Relaxed structures from a DFT study of the reaction B2H6(g) → BH3* + BH3(g) (dissociative adsorption; one BH3 stays on the C atom) at the two atoms of one dimer (bare Si and bare C) on otherwise H-covered Si(001)-2×1

They can include metastable forms and reference structures, such as a clean host or a free molecule. Learned potentials proposed many of the starting structures, and made any amorphous part.

A slab (B2CH52Si111), relaxed in r2SCAN+rVV10 with the first 64 atoms held:
166
Lattice="15.3748 0 0 0 15.3748 0 0 0 25" pbc="T T F"
H 1.922 0.789 6
H 5.766 0.789 6
H 9.609 0.789 6
H 13.453 0.789 6
H 1.922 3.055 6
H 5.766 3.055 6
H 9.609 3.055 6
H 13.453 3.055 6
H 1.922 4.633 6
H 5.766 4.633 6
H 9.609 4.633 6
H 13.453 4.633 6
H 1.922 6.899 6
H 5.766 6.899 6
H 9.609 6.899 6
H 13.453 6.899 6
H 1.922 8.476 6
H 5.766 8.476 6
H 9.609 8.476 6
H 13.453 8.476 6
H 1.922 10.742 6
H 5.766 10.742 6
H 9.609 10.742 6
H 13.453 10.742 6
H 1.922 12.32 6
H 5.766 12.32 6
H 9.609 12.32 6
H 13.453 12.32 6
H 1.922 14.586 6
H 5.766 14.586 6
H 9.609 14.586 6
H 13.453 14.586 6
Si 1.922 1.922 6.968
Si 5.766 1.922 6.968
Si 9.609 1.922 6.968
Si 13.453 1.922 6.968
Si 1.922 5.766 6.968
Si 5.766 5.766 6.968
Si 9.609 5.766 6.968
Si 13.453 5.766 6.968
Si 1.922 9.609 6.968
Si 5.766 9.609 6.968
Si 9.609 9.609 6.968
Si 13.453 9.609 6.968
Si 1.922 13.453 6.968
Si 5.766 13.453 6.968
Si 9.609 13.453 6.968
Si 13.453 13.453 6.968
Si 0 1.922 8.327
Si 3.844 1.922 8.327
Si 7.687 1.922 8.327
Si 11.531 1.922 8.327
Si 0 5.766 8.327
Si 3.844 5.766 8.327
Si 7.687 5.766 8.327
Si 11.531 5.766 8.327
Si 0 9.609 8.327
Si 3.844 9.609 8.327
Si 7.687 9.609 8.327
Si 11.531 9.609 8.327
Si 0 13.453 8.327
Si 3.844 13.453 8.327
Si 7.687 13.453 8.327
Si 11.531 13.453 8.327
Si 3.882 0 9.689
Si 7.665 0 9.694
Si 11.565 0 9.687
Si 15.341 0 9.687
Si 3.875 3.846 9.69
Si 7.642 3.839 9.674
Si 11.574 3.839 9.674
Si 15.328 3.851 9.697
Si 3.877 7.687 9.686
Si 7.654 7.688 9.674
Si 11.566 7.687 9.678
Si 15.348 7.688 9.677
Si 3.875 11.529 9.69
Si 7.642 11.536 9.674
Si 11.575 11.536 9.674
Si 15.329 11.524 9.697
Si 9.608 3.792 10.911
Si 9.604 7.688 10.937
Si 9.609 11.583 10.91
Si 1.924 -0.001 10.959
Si 9.621 0.001 10.979
Si 1.916 3.846 10.961
Si 1.923 7.688 10.961
Si 1.918 11.527 10.962
Si 5.774 0 11.136
Si 13.451 0 11.132
Si 5.768 3.846 11.137
Si 5.772 7.689 11.124
Si 13.463 7.687 11.111
Si 5.768 11.527 11.139
Si 13.433 3.868 11.156
Si 13.434 11.506 11.156
Si 9.626 5.716 12.189
Si 9.628 9.66 12.19
Si 1.924 1.922 12.275
Si 9.623 1.925 12.288
Si 1.915 5.767 12.279
Si 1.919 9.606 12.282
Si 1.925 13.451 12.276
Si 9.625 13.451 12.286
Si 5.775 1.925 12.542
Si 13.45 1.929 12.532
Si 5.772 5.78 12.538
Si 5.773 9.595 12.543
Si 5.775 13.449 12.542
Si 13.451 13.445 12.531
Si 13.408 5.813 12.561
Si 13.41 9.561 12.563
Si 7.84 5.714 13.736
Si 7.843 9.662 13.738
Si 0.109 1.923 13.767
Si 3.735 1.922 13.772
Si 7.813 1.927 13.784
Si 11.432 1.98 13.789
Si 0.093 5.773 13.768
Si 3.733 5.766 13.773
Si 11.331 6.001 13.771
Si 11.333 9.374 13.771
Si 0.095 9.6 13.769
Si 3.735 9.606 13.781
Si 0.11 13.45 13.767
Si 3.735 13.45 13.773
Si 11.433 13.398 13.788
Si 7.814 13.451 13.781
C 10.683 7.687 14.327
Si 8.893 7.687 14.41
Si 0.715 -0.001 14.986
Si 3.124 -0.001 14.99
Si 8.427 0.001 14.993
Si 10.835 0.001 14.986
Si 0.709 3.849 14.984
Si 3.119 3.844 14.989
Si 8.451 3.841 15.008
Si 10.849 3.973 14.99
Si 0.713 7.685 14.994
Si 3.115 7.684 14.993
Si 10.853 11.404 14.987
Si 0.711 11.525 14.985
Si 3.121 11.53 14.994
Si 8.456 11.539 15.002
H 5.995 9.239 16.082
H 0.18 -0.001 16.38
H 3.657 0 16.384
H 7.894 -0.002 16.387
H 11.357 0 16.385
H 0.179 3.843 16.38
H 3.651 3.848 16.384
H 7.884 3.887 16.388
H 11.364 3.927 16.392
H 0.184 7.684 16.39
H 3.633 7.672 16.394
H 0.178 11.53 16.38
H 3.651 11.533 16.39
H 7.892 11.497 16.385
H 11.365 11.451 16.391
H 7.999 7.333 16.947
B 6.045 8.946 17.235
H 6.021 7.633 17.347
H 7.284 9.105 17.66
B 7.255 7.799 17.759
H 5.3 9.418 18.03
H 7.329 7.491 18.903

A slab (B2CH52Si111), relaxed in r2SCAN+rVV10 with the first 64 atoms held:
166
Lattice="15.3748 0 0 0 15.3748 0 0 0 25" pbc="T T F"
H 1.922 0.789 6
H 5.766 0.789 6
H 9.609 0.789 6
H 13.453 0.789 6
H 1.922 3.055 6
H 5.766 3.055 6
H 9.609 3.055 6
H 13.453 3.055 6
H 1.922 4.633 6
H 5.766 4.633 6
H 9.609 4.633 6
H 13.453 4.633 6
H 1.922 6.899 6
H 5.766 6.899 6
H 9.609 6.899 6
H 13.453 6.899 6
H 1.922 8.476 6
H 5.766 8.476 6
H 9.609 8.476 6
H 13.453 8.476 6
H 1.922 10.742 6
H 5.766 10.742 6
H 9.609 10.742 6
H 13.453 10.742 6
H 1.922 12.32 6
H 5.766 12.32 6
H 9.609 12.32 6
H 13.453 12.32 6
H 1.922 14.586 6
H 5.766 14.586 6
H 9.609 14.586 6
H 13.453 14.586 6
Si 1.922 1.922 6.968
Si 5.766 1.922 6.968
Si 9.609 1.922 6.968
Si 13.453 1.922 6.968
Si 1.922 5.766 6.968
Si 5.766 5.766 6.968
Si 9.609 5.766 6.968
Si 13.453 5.766 6.968
Si 1.922 9.609 6.968
Si 5.766 9.609 6.968
Si 9.609 9.609 6.968
Si 13.453 9.609 6.968
Si 1.922 13.453 6.968
Si 5.766 13.453 6.968
Si 9.609 13.453 6.968
Si 13.453 13.453 6.968
Si 0 1.922 8.327
Si 3.844 1.922 8.327
Si 7.687 1.922 8.327
Si 11.531 1.922 8.327
Si 0 5.766 8.327
Si 3.844 5.766 8.327
Si 7.687 5.766 8.327
Si 11.531 5.766 8.327
Si 0 9.609 8.327
Si 3.844 9.609 8.327
Si 7.687 9.609 8.327
Si 11.531 9.609 8.327
Si 0 13.453 8.327
Si 3.844 13.453 8.327
Si 7.687 13.453 8.327
Si 11.531 13.453 8.327
Si 3.882 0 9.689
Si 7.666 0 9.695
Si 11.566 0 9.688
Si 15.341 0 9.687
Si 3.875 3.846 9.69
Si 7.642 3.838 9.674
Si 11.575 3.839 9.674
Si 15.329 3.85 9.697
Si 3.877 7.687 9.686
Si 7.654 7.687 9.673
Si 11.566 7.688 9.678
Si 15.348 7.687 9.677
Si 3.875 11.529 9.69
Si 7.642 11.536 9.674
Si 11.574 11.535 9.676
Si 15.328 11.524 9.697
Si 9.609 3.791 10.91
Si 9.603 7.688 10.938
Si 9.607 11.582 10.912
Si 1.924 0 10.96
Si 9.622 0 10.98
Si 1.917 3.846 10.961
Si 1.923 7.687 10.96
Si 1.917 11.529 10.961
Si 5.774 0 11.135
Si 13.451 0 11.133
Si 5.769 3.845 11.137
Si 5.773 7.687 11.122
Si 13.464 7.688 11.112
Si 5.769 11.529 11.137
Si 13.435 3.868 11.156
Si 13.434 11.507 11.157
Si 9.627 5.714 12.188
Si 9.626 9.659 12.193
Si 1.925 1.923 12.276
Si 9.624 1.924 12.288
Si 1.917 5.768 12.279
Si 1.916 9.607 12.278
Si 1.925 13.452 12.276
Si 9.625 13.451 12.287
Si 5.776 1.925 12.542
Si 13.451 1.93 12.533
Si 5.773 5.779 12.537
Si 5.774 9.595 12.539
Si 13.45 13.445 12.533
Si 5.776 13.45 12.542
Si 13.412 5.813 12.562
Si 13.411 9.562 12.563
Si 7.841 5.711 13.735
Si 7.839 9.662 13.745
Si 0.11 1.924 13.767
Si 3.736 1.924 13.772
Si 7.814 1.927 13.783
Si 11.432 1.98 13.79
Si 0.097 5.775 13.77
Si 3.735 5.767 13.774
Si 11.334 5.999 13.769
Si 11.334 9.375 13.772
Si 0.097 9.6 13.771
Si 3.734 9.608 13.772
Si 7.814 13.45 13.782
Si 11.432 13.396 13.79
Si 0.11 13.451 13.767
Si 3.736 13.452 13.772
C 10.687 7.687 14.322
Si 8.898 7.684 14.4
Si 0.716 0 14.986
Si 3.125 0 14.989
Si 8.426 0 14.992
Si 10.835 0 14.986
Si 0.713 3.85 14.985
Si 3.122 3.845 14.991
Si 8.451 3.84 15.009
Si 10.849 3.973 14.99
Si 0.721 7.687 14.996
Si 3.125 7.688 14.991
Si 10.849 11.403 14.992
Si 0.712 11.525 14.985
Si 3.122 11.53 14.99
Si 8.452 11.54 15.01
H 0.182 0 16.381
H 3.659 0 16.384
H 7.893 -0.001 16.387
H 11.356 0.001 16.386
H 0.181 3.844 16.381
H 3.655 3.848 16.386
H 7.884 3.887 16.388
H 11.365 3.928 16.392
H 0.192 7.687 16.392
H 3.662 7.691 16.384
H 0.181 11.53 16.381
H 3.655 11.527 16.385
H 7.884 11.503 16.39
H 11.365 11.45 16.394
H 6.529 7.806 16.853
H 8.303 6.848 17.184
B 7.663 7.796 17.519
H 8.121 8.893 17.517
H 5.567 6.439 18.027
B 6.005 7.544 18.035
H 5.36 8.48 18.381
H 7.142 7.551 18.699

A slab (B2CH52Si111), relaxed in r2SCAN+rVV10 with the first 64 atoms held:
166
Lattice="15.3748 0 0 0 15.3748 0 0 0 25" pbc="T T F"
H 1.922 0.789 6
H 5.766 0.789 6
H 9.609 0.789 6
H 13.453 0.789 6
H 1.922 3.055 6
H 5.766 3.055 6
H 9.609 3.055 6
H 13.453 3.055 6
H 1.922 4.633 6
H 5.766 4.633 6
H 9.609 4.633 6
H 13.453 4.633 6
H 1.922 6.899 6
H 5.766 6.899 6
H 9.609 6.899 6
H 13.453 6.899 6
H 1.922 8.476 6
H 5.766 8.476 6
H 9.609 8.476 6
H 13.453 8.476 6
H 1.922 10.742 6
H 5.766 10.742 6
H 9.609 10.742 6
H 13.453 10.742 6
H 1.922 12.32 6
H 5.766 12.32 6
H 9.609 12.32 6
H 13.453 12.32 6
H 1.922 14.586 6
H 5.766 14.586 6
H 9.609 14.586 6
H 13.453 14.586 6
Si 1.922 1.922 6.968
Si 5.766 1.922 6.968
Si 9.609 1.922 6.968
Si 13.453 1.922 6.968
Si 1.922 5.766 6.968
Si 5.766 5.766 6.968
Si 9.609 5.766 6.968
Si 13.453 5.766 6.968
Si 1.922 9.609 6.968
Si 5.766 9.609 6.968
Si 9.609 9.609 6.968
Si 13.453 9.609 6.968
Si 1.922 13.453 6.968
Si 5.766 13.453 6.968
Si 9.609 13.453 6.968
Si 13.453 13.453 6.968
Si 0 1.922 8.327
Si 3.844 1.922 8.327
Si 7.687 1.922 8.327
Si 11.531 1.922 8.327
Si 0 5.766 8.327
Si 3.844 5.766 8.327
Si 7.687 5.766 8.327
Si 11.531 5.766 8.327
Si 0 9.609 8.327
Si 3.844 9.609 8.327
Si 7.687 9.609 8.327
Si 11.531 9.609 8.327
Si 0 13.453 8.327
Si 3.844 13.453 8.327
Si 7.687 13.453 8.327
Si 11.531 13.453 8.327
Si 3.882 0 9.689
Si 7.665 0 9.695
Si 11.566 0 9.688
Si 15.342 0 9.687
Si 3.875 3.846 9.69
Si 7.642 3.838 9.673
Si 11.576 3.84 9.675
Si 15.329 3.85 9.696
Si 3.876 7.687 9.687
Si 7.652 7.687 9.673
Si 11.566 7.687 9.679
Si 15.349 7.687 9.677
Si 3.875 11.529 9.69
Si 7.642 11.536 9.674
Si 11.576 11.535 9.675
Si 15.329 11.524 9.697
Si 9.608 3.791 10.91
Si 9.601 7.688 10.936
Si 9.608 11.583 10.91
Si 1.925 0 10.96
Si 9.622 0 10.979
Si 1.917 3.847 10.962
Si 1.922 7.688 10.961
Si 1.917 11.528 10.962
Si 5.775 0 11.136
Si 13.452 0 11.132
Si 5.769 3.845 11.137
Si 5.773 7.688 11.124
Si 13.465 7.688 11.111
Si 5.769 11.529 11.137
Si 13.436 3.868 11.157
Si 13.436 11.506 11.157
Si 9.623 5.715 12.188
Si 9.623 9.66 12.19
Si 1.925 1.923 12.275
Si 9.625 1.924 12.287
Si 1.916 5.768 12.28
Si 1.915 9.607 12.281
Si 1.925 13.452 12.276
Si 9.624 13.451 12.286
Si 5.776 1.925 12.542
Si 13.452 1.93 12.532
Si 5.772 5.778 12.539
Si 5.773 9.597 12.54
Si 5.776 13.449 12.543
Si 13.452 13.445 12.532
Si 13.414 5.814 12.562
Si 13.415 9.561 12.563
Si 7.839 5.71 13.741
Si 7.839 9.664 13.743
Si 0.111 1.924 13.767
Si 3.736 1.923 13.772
Si 7.815 1.925 13.783
Si 11.434 1.98 13.789
Si 0.098 5.777 13.774
Si 3.734 5.768 13.773
Si 11.334 5.996 13.763
Si 11.334 9.379 13.765
Si 0.097 9.598 13.776
Si 3.734 9.607 13.774
Si 7.816 13.448 13.784
Si 11.433 13.394 13.786
Si 0.111 13.45 13.768
Si 3.736 13.451 13.772
C 10.68 7.687 14.311
Si 8.889 7.686 14.405
Si 0.716 0 14.986
Si 3.125 0 14.989
Si 8.429 -0.001 14.992
Si 10.837 -0.001 14.985
Si 0.711 3.849 14.986
Si 3.121 3.845 14.99
Si 8.454 3.836 15.01
Si 10.851 3.973 14.991
Si 0.727 7.687 15.002
Si 3.131 7.687 14.995
Si 10.854 11.404 14.993
Si 0.711 11.526 14.988
Si 3.121 11.53 14.99
Si 8.457 11.538 15.013
H 0.182 0 16.38
H 3.659 0 16.384
H 7.896 -0.001 16.387
H 11.359 -0.001 16.384
H 0.181 3.842 16.382
H 3.655 3.847 16.384
H 7.889 3.879 16.39
H 11.37 3.932 16.391
H 0.203 7.686 16.398
H 3.676 7.687 16.386
H 0.18 11.533 16.383
H 3.655 11.528 16.385
H 7.892 11.495 16.393
H 11.378 11.46 16.39
H 11.794 7.911 16.697
H 10.253 9.037 17.434
H 13.156 9.191 17.499
B 10.881 8.046 17.634
B 12.625 8.141 17.688
H 10.351 6.997 17.817
H 13.253 7.152 17.893
H 11.727 8.277 18.629

A slab (BCH49Si111), relaxed in r2SCAN+rVV10 with the first 64 atoms held:
162
Lattice="15.3748 0 0 0 15.3748 0 0 0 25" pbc="T T F"
H 1.922 0.789 6
H 5.766 0.789 6
H 9.609 0.789 6
H 13.453 0.789 6
H 1.922 3.055 6
H 5.766 3.055 6
H 9.609 3.055 6
H 13.453 3.055 6
H 1.922 4.633 6
H 5.766 4.633 6
H 9.609 4.633 6
H 13.453 4.633 6
H 1.922 6.899 6
H 5.766 6.899 6
H 9.609 6.899 6
H 13.453 6.899 6
H 1.922 8.476 6
H 5.766 8.476 6
H 9.609 8.476 6
H 13.453 8.476 6
H 1.922 10.742 6
H 5.766 10.742 6
H 9.609 10.742 6
H 13.453 10.742 6
H 1.922 12.32 6
H 5.766 12.32 6
H 9.609 12.32 6
H 13.453 12.32 6
H 1.922 14.586 6
H 5.766 14.586 6
H 9.609 14.586 6
H 13.453 14.586 6
Si 1.922 1.922 6.968
Si 5.766 1.922 6.968
Si 9.609 1.922 6.968
Si 13.453 1.922 6.968
Si 1.922 5.766 6.968
Si 5.766 5.766 6.968
Si 9.609 5.766 6.968
Si 13.453 5.766 6.968
Si 1.922 9.609 6.968
Si 5.766 9.609 6.968
Si 9.609 9.609 6.968
Si 13.453 9.609 6.968
Si 1.922 13.453 6.968
Si 5.766 13.453 6.968
Si 9.609 13.453 6.968
Si 13.453 13.453 6.968
Si 0 1.922 8.327
Si 3.844 1.922 8.327
Si 7.687 1.922 8.327
Si 11.531 1.922 8.327
Si 0 5.766 8.327
Si 3.844 5.766 8.327
Si 7.687 5.766 8.327
Si 11.531 5.766 8.327
Si 0 9.609 8.327
Si 3.844 9.609 8.327
Si 7.687 9.609 8.327
Si 11.531 9.609 8.327
Si 0 13.453 8.327
Si 3.844 13.453 8.327
Si 7.687 13.453 8.327
Si 11.531 13.453 8.327
Si 3.879 0.003 9.684
Si 7.665 0.001 9.69
Si 11.574 0.003 9.68
Si 15.343 0 9.686
Si 3.875 3.845 9.686
Si 7.646 3.838 9.672
Si 11.586 3.836 9.667
Si 15.334 3.849 9.694
Si 3.875 7.691 9.685
Si 7.655 7.691 9.676
Si 11.566 7.693 9.682
Si 15.349 7.69 9.677
Si 3.872 11.527 9.692
Si 7.642 11.532 9.68
Si 11.553 11.525 9.694
Si 15.322 11.523 9.699
Si 9.622 3.776 10.894
Si 9.603 7.684 10.946
Si 1.924 0.001 10.958
Si 9.63 0.002 10.959
Si 1.921 3.848 10.961
Si 1.923 7.69 10.961
Si 1.913 11.529 10.962
Si 9.584 11.543 10.959
Si 5.769 0.011 11.124
Si 13.454 0 11.132
Si 5.768 3.848 11.128
Si 13.443 3.864 11.149
Si 5.77 7.699 11.12
Si 13.466 7.695 11.113
Si 5.768 11.528 11.14
Si 13.426 11.504 11.163
Si 9.657 5.695 12.153
Si 1.927 1.924 12.274
Si 9.63 1.918 12.28
Si 1.923 5.77 12.279
Si 1.916 9.609 12.282
Si 9.628 9.61 12.279
Si 1.924 13.454 12.275
Si 9.636 13.462 12.265
Si 5.777 1.932 12.537
Si 13.454 1.93 12.529
Si 5.767 5.785 12.517
Si 13.425 5.811 12.544
Si 13.45 13.448 12.534
Si 5.765 13.465 12.523
Si 5.767 9.597 12.555
Si 13.41 9.563 12.578
Si 7.861 5.716 13.647
Si 11.356 6.004 13.74
Si 7.814 13.519 13.724
Si 0.113 1.926 13.766
Si 3.739 1.926 13.769
Si 7.818 1.953 13.773
Si 11.436 1.979 13.783
Si 0.101 5.778 13.767
Si 3.741 5.772 13.774
Si 11.352 9.351 13.828
Si 0.1 9.6 13.777
Si 3.728 9.61 13.782
Si 7.8 9.694 13.827
Si 11.43 13.403 13.787
Si 0.11 13.454 13.768
Si 3.736 13.457 13.77
C 10.754 7.66 14.381
Si 8.965 7.589 14.505
Si 0.718 0.003 14.986
Si 3.127 0.004 14.988
Si 8.428 0.032 14.981
Si 10.834 0.007 14.982
Si 3.125 3.848 14.987
Si 0.715 3.852 14.982
Si 8.461 3.876 14.976
Si 10.861 3.981 14.966
Si 0.724 7.686 15
Si 3.129 7.687 15.002
Si 10.84 11.423 15.001
Si 0.713 11.53 14.988
Si 3.123 11.537 14.993
Si 8.445 11.657 14.981
B 7.921 8.815 15.833
H 8.274 7.601 16.047
H 6.735 8.764 16.007
H 7.838 11.702 16.339
H 0.184 0.004 16.38
H 3.662 0.003 16.382
H 7.879 0.001 16.369
H 11.354 0.005 16.382
H 0.185 3.847 16.377
H 3.658 3.848 16.382
H 7.884 3.94 16.351
H 11.365 3.937 16.373
H 0.189 7.681 16.393
H 3.671 7.686 16.393
H 0.182 11.537 16.383
H 3.657 11.537 16.387
H 11.318 11.51 16.414
H 8.617 9.476 16.54

A slab (BCH49Si111), relaxed in r2SCAN+rVV10 with the first 64 atoms held:
162
Lattice="15.3748 0 0 0 15.3748 0 0 0 25" pbc="T T F"
H 1.922 0.789 6
H 5.766 0.789 6
H 9.609 0.789 6
H 13.453 0.789 6
H 1.922 3.055 6
H 5.766 3.055 6
H 9.609 3.055 6
H 13.453 3.055 6
H 1.922 4.633 6
H 5.766 4.633 6
H 9.609 4.633 6
H 13.453 4.633 6
H 1.922 6.899 6
H 5.766 6.899 6
H 9.609 6.899 6
H 13.453 6.899 6
H 1.922 8.476 6
H 5.766 8.476 6
H 9.609 8.476 6
H 13.453 8.476 6
H 1.922 10.742 6
H 5.766 10.742 6
H 9.609 10.742 6
H 13.453 10.742 6
H 1.922 12.32 6
H 5.766 12.32 6
H 9.609 12.32 6
H 13.453 12.32 6
H 1.922 14.586 6
H 5.766 14.586 6
H 9.609 14.586 6
H 13.453 14.586 6
Si 1.922 1.922 6.968
Si 5.766 1.922 6.968
Si 9.609 1.922 6.968
Si 13.453 1.922 6.968
Si 1.922 5.766 6.968
Si 5.766 5.766 6.968
Si 9.609 5.766 6.968
Si 13.453 5.766 6.968
Si 1.922 9.609 6.968
Si 5.766 9.609 6.968
Si 9.609 9.609 6.968
Si 13.453 9.609 6.968
Si 1.922 13.453 6.968
Si 5.766 13.453 6.968
Si 9.609 13.453 6.968
Si 13.453 13.453 6.968
Si 0 1.922 8.327
Si 3.844 1.922 8.327
Si 7.687 1.922 8.327
Si 11.531 1.922 8.327
Si 0 5.766 8.327
Si 3.844 5.766 8.327
Si 7.687 5.766 8.327
Si 11.531 5.766 8.327
Si 0 9.609 8.327
Si 3.844 9.609 8.327
Si 7.687 9.609 8.327
Si 11.531 9.609 8.327
Si 0 13.453 8.327
Si 3.844 13.453 8.327
Si 7.687 13.453 8.327
Si 11.531 13.453 8.327
Si 3.882 0 9.688
Si 7.664 0 9.694
Si 11.565 0 9.688
Si 15.341 0 9.687
Si 3.877 3.846 9.69
Si 7.647 3.842 9.679
Si 11.578 3.84 9.675
Si 15.33 3.851 9.697
Si 3.872 7.687 9.685
Si 7.642 7.687 9.668
Si 11.565 7.687 9.678
Si 15.348 7.687 9.675
Si 3.877 11.528 9.69
Si 7.647 11.533 9.678
Si 11.578 11.534 9.675
Si 15.33 11.524 9.697
Si 9.618 3.809 10.92
Si 9.593 7.687 10.924
Si 9.617 11.566 10.919
Si 1.924 0 10.959
Si 9.62 0 10.979
Si 1.918 3.847 10.962
Si 1.92 7.687 10.961
Si 1.918 11.528 10.962
Si 5.774 0 11.136
Si 13.45 0 11.133
Si 5.77 3.848 11.139
Si 5.765 7.687 11.121
Si 13.465 7.687 11.108
Si 5.771 11.526 11.139
Si 13.436 3.87 11.156
Si 13.436 11.505 11.156
Si 9.619 5.734 12.195
Si 9.619 9.641 12.195
Si 1.924 1.923 12.275
Si 9.624 1.929 12.288
Si 1.914 5.768 12.28
Si 1.914 9.607 12.28
Si 9.623 13.446 12.287
Si 1.924 13.452 12.275
Si 5.775 1.926 12.542
Si 13.451 1.931 12.531
Si 5.773 5.783 12.539
Si 5.773 9.592 12.539
Si 5.775 13.449 12.542
Si 13.45 13.444 12.532
Si 13.408 5.818 12.56
Si 13.408 9.557 12.56
Si 7.845 5.729 13.734
Si 7.845 9.646 13.734
Si 0.11 1.924 13.766
Si 3.735 1.924 13.772
Si 7.813 1.931 13.784
Si 11.432 1.987 13.788
Si 0.094 5.777 13.772
Si 3.733 5.77 13.774
Si 11.326 6.011 13.765
Si 11.326 9.364 13.765
Si 0.094 9.598 13.772
Si 3.733 9.605 13.774
Si 7.813 13.444 13.784
Si 11.432 13.387 13.788
Si 0.11 13.451 13.766
Si 3.735 13.451 13.771
Si 8.816 7.687 14.622
C 10.75 7.688 14.555
Si 0.715 0 14.985
Si 3.124 0 14.989
Si 8.426 0 14.991
Si 10.835 -0.001 14.986
Si 0.71 3.85 14.984
Si 3.12 3.846 14.989
Si 8.443 3.853 15.006
Si 10.844 3.988 14.986
Si 0.72 7.687 15
Si 3.126 7.688 14.998
Si 10.844 11.387 14.986
Si 0.71 11.525 14.984
Si 3.12 11.529 14.988
Si 8.443 11.522 15.006
B 10.449 7.688 16.145
H 8.908 7.687 16.194
H 0.18 0 16.379
H 3.658 0 16.383
H 7.896 -0.001 16.387
H 11.353 -0.001 16.387
H 0.179 3.843 16.38
H 3.651 3.848 16.384
H 7.882 3.892 16.388
H 11.37 3.932 16.382
H 0.186 7.687 16.393
H 3.668 7.688 16.389
H 11.37 11.444 16.382
H 0.179 11.531 16.38
H 3.651 11.528 16.384
H 7.881 11.482 16.388
H 10.555 6.658 16.754
H 10.554 8.718 16.753

A slab (BCH49Si111), relaxed in r2SCAN+rVV10 with the first 64 atoms held:
162
Lattice="15.3748 0 0 0 15.3748 0 0 0 25" pbc="T T F"
H 1.922 0.789 6
H 5.766 0.789 6
H 9.609 0.789 6
H 13.453 0.789 6
H 1.922 3.055 6
H 5.766 3.055 6
H 9.609 3.055 6
H 13.453 3.055 6
H 1.922 4.633 6
H 5.766 4.633 6
H 9.609 4.633 6
H 13.453 4.633 6
H 1.922 6.899 6
H 5.766 6.899 6
H 9.609 6.899 6
H 13.453 6.899 6
H 1.922 8.476 6
H 5.766 8.476 6
H 9.609 8.476 6
H 13.453 8.476 6
H 1.922 10.742 6
H 5.766 10.742 6
H 9.609 10.742 6
H 13.453 10.742 6
H 1.922 12.32 6
H 5.766 12.32 6
H 9.609 12.32 6
H 13.453 12.32 6
H 1.922 14.586 6
H 5.766 14.586 6
H 9.609 14.586 6
H 13.453 14.586 6
Si 1.922 1.922 6.968
Si 5.766 1.922 6.968
Si 9.609 1.922 6.968
Si 13.453 1.922 6.968
Si 1.922 5.766 6.968
Si 5.766 5.766 6.968
Si 9.609 5.766 6.968
Si 13.453 5.766 6.968
Si 1.922 9.609 6.968
Si 5.766 9.609 6.968
Si 9.609 9.609 6.968
Si 13.453 9.609 6.968
Si 1.922 13.453 6.968
Si 5.766 13.453 6.968
Si 9.609 13.453 6.968
Si 13.453 13.453 6.968
Si 0 1.922 8.327
Si 3.844 1.922 8.327
Si 7.687 1.922 8.327
Si 11.531 1.922 8.327
Si 0 5.766 8.327
Si 3.844 5.766 8.327
Si 7.687 5.766 8.327
Si 11.531 5.766 8.327
Si 0 9.609 8.327
Si 3.844 9.609 8.327
Si 7.687 9.609 8.327
Si 11.531 9.609 8.327
Si 0 13.453 8.327
Si 3.844 13.453 8.327
Si 7.687 13.453 8.327
Si 11.531 13.453 8.327
Si 3.881 0 9.687
Si 7.663 0 9.693
Si 11.565 0 9.688
Si 15.34 0 9.688
Si 3.881 3.847 9.691
Si 7.651 3.842 9.683
Si 11.575 3.842 9.678
Si 15.333 3.85 9.695
Si 3.871 7.687 9.683
Si 7.633 7.687 9.663
Si 11.566 7.687 9.675
Si 15.349 7.687 9.674
Si 3.881 11.528 9.691
Si 7.651 11.533 9.683
Si 11.575 11.533 9.678
Si 15.333 11.525 9.695
Si 9.618 3.818 10.933
Si 9.588 7.687 10.908
Si 9.618 11.557 10.933
Si 1.924 0 10.959
Si 9.62 0 10.978
Si 1.921 3.847 10.961
Si 1.92 7.687 10.96
Si 1.921 11.528 10.961
Si 5.772 0 11.133
Si 13.449 0 11.135
Si 5.774 3.853 11.142
Si 5.76 7.687 11.12
Si 13.465 7.687 11.104
Si 5.774 11.522 11.142
Si 13.438 3.865 11.152
Si 13.438 11.509 11.152
Si 9.594 5.756 12.197
Si 9.594 9.619 12.197
Si 1.924 1.923 12.274
Si 9.62 1.929 12.289
Si 1.917 5.768 12.278
Si 1.917 9.607 12.278
Si 9.62 13.447 12.289
Si 1.924 13.452 12.274
Si 5.774 1.925 12.537
Si 13.449 1.931 12.534
Si 5.784 5.789 12.543
Si 5.784 9.586 12.543
Si 5.774 13.45 12.537
Si 13.449 13.444 12.534
Si 13.414 5.814 12.551
Si 13.414 9.561 12.551
Si 11.325 5.997 13.737
Si 11.325 9.378 13.737
Si 0.11 1.924 13.767
Si 3.736 1.923 13.77
Si 7.808 1.932 13.782
Si 11.428 1.983 13.791
Si 0.095 5.775 13.77
Si 3.737 5.771 13.769
Si 7.848 5.79 13.753
Si 0.096 9.599 13.77
Si 3.737 9.604 13.77
Si 7.848 9.585 13.752
Si 7.808 13.442 13.782
Si 11.429 13.392 13.791
Si 0.11 13.451 13.767
Si 3.736 13.451 13.77
C 10.802 7.688 14.581
Si 8.802 7.688 14.835
Si 0.716 0 14.986
Si 3.125 0 14.988
Si 8.419 0 14.99
Si 10.829 0 14.991
Si 0.712 3.849 14.983
Si 3.123 3.848 14.986
Si 8.419 3.872 14.982
Si 10.822 3.989 14.97
Si 0.722 7.687 14.995
Si 3.127 7.687 14.994
Si 10.822 11.386 14.97
Si 0.713 11.525 14.983
Si 3.123 11.527 14.985
Si 8.419 11.502 14.982
H 11.238 7.688 15.593
H 0.181 0 16.38
H 3.658 0 16.382
H 7.89 -0.001 16.387
H 11.347 0.001 16.391
H 0.181 3.844 16.379
H 3.653 3.848 16.382
H 7.879 3.891 16.374
H 11.352 3.975 16.367
H 0.185 7.687 16.389
H 3.67 7.688 16.386
H 11.352 11.402 16.367
H 0.181 11.53 16.379
H 3.653 11.527 16.382
H 7.879 11.483 16.373
B 8.884 7.702 16.826
H 9.019 8.735 17.413
H 8.946 6.686 17.451
